Relaxed structures: Fm-3m NbN(100) on Fm-3m CaO(100)

5 cells of NbN(100) on 4 of CaO(100), with [031] along [011]; the film is strained by −2.7% and −2.7% in the plane and +1.2% along its normal. The learned potential PET-MAD placed the film on the substrate, for up to three pairs of terminations. DFT then relaxed up to 6 Å on each side of the interface, with the rest of the substrate held and the rest of the film rigid, and the same atoms of each slab alone.

The interface (32 Ca, 30 N, 30 Nb and 32 O atoms), relaxed in r2SCAN+rVV10:
124
Lattice="6.7783 0 0 0 6.7783 0 0 0 44.8" pbc="T T F"
Ca 1.696 1.692 6.91
Ca 5.085 1.692 6.91
O -0.001 3.386 6.941
O 3.389 3.386 6.941
Ca 1.696 5.081 6.91
Ca 5.085 5.081 6.91
O -0.001 6.775 6.941
O 3.389 6.775 6.941
O 1.694 1.694 9.286
O 5.083 1.694 9.286
Ca 0.001 3.388 9.276
Ca 3.39 3.388 9.276
O 1.694 5.084 9.286
O 5.083 5.084 9.286
Ca 0.001 6.777 9.276
Ca 3.39 6.777 9.276
O 0 0 11.668
O 3.389 0 11.668
Ca 1.695 1.695 11.668
Ca 5.084 1.695 11.668
O 0 3.389 11.668
O 3.389 3.389 11.668
Ca 1.695 5.084 11.668
Ca 5.084 5.084 11.668
Ca 0 0 14.064
Ca 3.389 0 14.064
O 1.695 1.695 14.064
O 5.084 1.695 14.064
Ca 0 3.389 14.064
Ca 3.389 3.389 14.064
O 1.695 5.084 14.064
O 5.084 5.084 14.064
O 0 0 16.461
O 3.389 0 16.461
Ca 1.695 1.695 16.461
Ca 5.084 1.695 16.461
O 0 3.389 16.461
O 3.389 3.389 16.461
Ca 1.695 5.084 16.461
Ca 5.084 5.084 16.461
Ca 0 0 18.857
Ca 3.389 0 18.857
O 1.695 1.695 18.857
O 5.084 1.695 18.857
Ca 0 3.389 18.857
Ca 3.389 3.389 18.857
O 1.695 5.084 18.857
O 5.084 5.084 18.857
Ca 1.696 1.692 21.248
Ca 5.084 1.694 21.243
Ca 1.695 5.081 21.217
Ca 5.083 5.082 21.249
O 0.03 3.405 21.259
O 3.372 3.417 21.255
O 0.018 6.746 21.259
O 3.359 6.76 21.256
O 1.697 1.687 23.536
O 5.086 1.697 23.496
O 5.073 5.096 23.537
Ca 3.334 0.081 23.654
Ca 0.061 3.297 23.657
Ca 3.476 3.442 23.656
Ca 6.692 6.717 23.653
O 1.693 5.065 24.044
N 2.447 0.265 26.242
N 3.704 4.262 26.237
N 0.948 3.023 26.267
Nb 1.705 5.043 26.325
N 6.466 5.758 26.271
N 5.085 1.617 26.531
Nb 0.415 1 26.681
Nb 2.98 2.261 26.669
Nb 5.707 3.721 26.684
Nb 4.45 6.286 26.665
Nb 2.349 0.272 28.573
Nb 1.04 2.965 28.585
Nb 3.742 4.362 28.575
Nb 6.436 5.674 28.583
Nb 5.099 1.648 28.691
N 1.696 5.007 28.683
N 0.325 0.92 28.839
N 3.073 2.321 28.821
N 5.793 3.657 28.841
N 4.39 6.404 28.817
N 3.722 4.33 30.85
N 2.385 0.265 30.851
N 1.013 2.992 30.868
N 6.449 5.703 30.868
N 5.091 1.625 30.961
Nb 0.368 0.947 31.203
Nb 3.038 2.303 31.201
Nb 5.76 3.682 31.203
Nb 1.701 5.019 31.204
Nb 4.403 6.351 31.2
Nb 2.38 0.274 33.3
N 0.347 0.952 33.3
Nb 5.091 1.629 33.3
N 3.058 2.307 33.3
Nb 1.024 2.985 33.3
N 5.769 3.663 33.3
Nb 3.736 4.341 33.3
N 1.702 5.019 33.3
Nb 6.447 5.696 33.3
N 4.414 6.374 33.3
N 2.381 0.27 35.478
N 5.093 1.625 35.478
N 1.025 2.981 35.478
N 3.737 4.337 35.478
N 6.448 5.692 35.478
Nb 0.348 0.948 35.7
Nb 3.06 2.304 35.7
Nb 5.771 3.66 35.7
Nb 1.704 5.015 35.7
Nb 4.415 6.371 35.7
Nb 2.393 0.266 37.634
Nb 5.104 1.621 37.634
Nb 1.037 2.977 37.634
Nb 3.748 4.333 37.634
Nb 6.46 5.688 37.634
N 0.36 0.944 37.936
N 3.071 2.3 37.936
N 5.783 3.656 37.936
N 1.716 5.011 37.936
N 4.427 6.367 37.936

The strained slab of Fm-3m NbN(100) alone (30 N and 30 Nb atoms), relaxed in r2SCAN+rVV10:
60
Lattice="6.7783 0 0 0 6.7783 0 0 0 25.6" pbc="T T F"
N 2.375 0.268 6.916
N 5.086 1.623 6.916
N 1.019 2.979 6.916
N 3.73 4.335 6.916
N 6.442 5.69 6.916
Nb 0.341 0.945 7.278
Nb 3.053 2.301 7.278
Nb 5.764 3.657 7.278
Nb 1.697 5.012 7.278
Nb 4.408 6.368 7.278
Nb 2.374 0.268 9.236
Nb 5.086 1.623 9.236
Nb 1.019 2.979 9.236
Nb 3.73 4.335 9.236
Nb 6.441 5.69 9.236
N 0.341 0.946 9.442
N 3.052 2.301 9.442
N 5.763 3.657 9.442
N 1.697 5.013 9.442
N 4.408 6.368 9.442
N 2.374 0.268 11.511
N 5.086 1.624 11.511
N 1.019 2.979 11.511
N 3.73 4.335 11.511
N 6.441 5.691 11.511
Nb 0.341 0.946 11.829
Nb 3.052 2.301 11.829
Nb 5.763 3.657 11.829
Nb 1.696 5.013 11.829
Nb 4.408 6.368 11.829
Nb 2.379 0.269 13.926
N 0.346 0.947 13.926
Nb 5.09 1.625 13.926
N 3.057 2.303 13.926
Nb 1.024 2.981 13.926
N 5.768 3.659 13.926
Nb 3.735 4.336 13.926
N 1.701 5.014 13.926
Nb 6.446 5.692 13.926
N 4.413 6.37 13.926
N 2.38 0.265 16.104
N 5.091 1.621 16.104
N 1.024 2.977 16.104
N 3.736 4.332 16.104
N 6.447 5.688 16.104
Nb 0.347 0.944 16.327
Nb 3.059 2.3 16.327
Nb 5.77 3.655 16.327
Nb 1.703 5.011 16.327
Nb 4.414 6.367 16.327
Nb 2.392 0.261 18.261
Nb 5.103 1.617 18.261
Nb 1.036 2.973 18.261
Nb 3.747 4.328 18.261
Nb 6.459 5.684 18.261
N 0.359 0.94 18.563
N 3.07 2.296 18.563
N 5.782 3.651 18.563
N 1.715 5.007 18.563
N 4.426 6.363 18.563
